Relaxed structures from a DFT study of the gas-phase oxygen transfer OsO4 + CO → OsO3 + CO2

They can include metastable forms and fragments. Learned potentials proposed many of the starting structures.

A free molecule (3 O and 1 Os atoms, singlet), relaxed in ωB97X-D3(BJ):
4
pbc="F F F"
Os 0 0 0
O -0.682 0.643 1.393
O 0.74 1.013 -1.117
O -0.058 -1.656 -0.276
